Relaxed surfaces of SiTe7Ni12Ge4 (R3m)

Miller indices refer to the conventional cell with roughly a = 7.8 Å, c = 25.6 Å. A slab's termination, or an adsorbate's site, needn't be the most stable one. Unless it was free, the lattice is the bulk crystal's, which may come from another functional.

A (0001) slab with Cl added as an adsorbate (ClGe8Ni24Si2Te14), relaxed in r2SCAN with the first 24 atoms held:
49
Lattice="7.7993 0 0 -3.8997 6.7544 0 0 0 28.0048" pbc="T T F"
Te 0 0 5.874
Te -1.931 3.388 5.94
Te 1.931 3.388 5.94
Te 0 6.733 5.94
Ni 1.954 1.128 7.158
Ni 5.845 1.128 7.158
Ni 0 4.503 7.212
Ni 3.9 4.498 7.158
Ni 0 0 8.395
Ge 3.9 2.251 8.354
Ni 3.9 0.008 8.509
Ni 1.957 3.373 8.509
Ni 5.842 3.373 8.509
Ge 0 2.248 8.612
Ge -1.953 5.63 8.612
Ge 1.953 5.63 8.612
Ni 0 4.503 9.849
Ni 1.883 1.087 9.875
Ni 5.916 1.087 9.875
Ni 3.9 4.58 9.875
Si 0 0 10.687
Te 3.9 0.015 11.094
Te 1.963 3.37 11.094
Te 5.837 3.37 11.094
Te 0 4.503 14.406
Te 1.966 1.135 14.452
Te 5.834 1.135 14.452
Te 3.9 4.485 14.452
Ni 0 2.258 15.676
Ni 3.9 2.251 15.708
Ni -1.944 5.625 15.676
Ni 1.944 5.625 15.676
Ge 0 0 16.866
Ni 1.941 1.121 17.044
Ni 5.858 1.121 17.044
Ni 0 4.503 16.966
Ni 3.9 4.513 17.044
Ge 3.9 0.003 17.105
Ge 1.952 3.376 17.105
Ge 5.847 3.376 17.105
Ni 3.9 2.251 18.363
Ni 0 2.36 18.379
Ni -1.856 5.574 18.379
Ni 1.856 5.574 18.379
Si 0 4.503 19.299
Te 1.934 1.117 19.602
Te 5.865 1.117 19.602
Te 3.9 4.521 19.602
Cl 0 4.503 21.388

A (0001) slab with OH added as an adsorbate (Ge8HNi24OSi2Te14), relaxed in r2SCAN with the first 24 atoms held:
50
Lattice="7.7993 0 0 -3.8997 6.7544 0 0 0 28.0048" pbc="T T F"
Te 0 0 5.874
Te -1.931 3.388 5.94
Te 1.931 3.388 5.94
Te 0 6.733 5.94
Ni 1.954 1.128 7.158
Ni 5.845 1.128 7.158
Ni 0 4.503 7.212
Ni 3.9 4.498 7.158
Ni 0 0 8.395
Ge 3.9 2.251 8.354
Ni 3.9 0.008 8.509
Ni 1.957 3.373 8.509
Ni 5.842 3.373 8.509
Ge 0 2.248 8.612
Ge -1.953 5.63 8.612
Ge 1.953 5.63 8.612
Ni 0 4.503 9.849
Ni 1.883 1.087 9.875
Ni 5.916 1.087 9.875
Ni 3.9 4.58 9.875
Si 0 0 10.687
Te 3.9 0.015 11.094
Te 1.963 3.37 11.094
Te 5.837 3.37 11.094
Te 1.974 1.129 14.441
Te 5.845 1.133 14.442
Te 0.009 4.498 14.404
Te 3.912 4.481 14.442
Ni 3.908 2.247 15.697
Ni 0.011 2.255 15.67
Ni -1.932 5.621 15.671
Ni 1.954 5.622 15.67
Ge -3.891 6.75 16.849
Ni 1.95 1.115 17.033
Ni 5.865 1.119 17.03
Ni 0.015 4.499 16.976
Ni 3.911 4.507 17.031
Ge 3.908 0 17.087
Ge -1.939 3.373 17.111
Ge 1.965 3.368 17.089
Ni 3.906 2.246 18.349
Ni 0.005 2.349 18.366
Ni -1.847 5.567 18.368
Ni 1.878 5.578 18.366
Si 0.047 4.513 19.299
Te 1.943 1.11 19.591
Te 5.868 1.11 19.594
Te 3.907 4.514 19.593
O 0.095 4.535 20.948
H -0.596 4.041 21.401
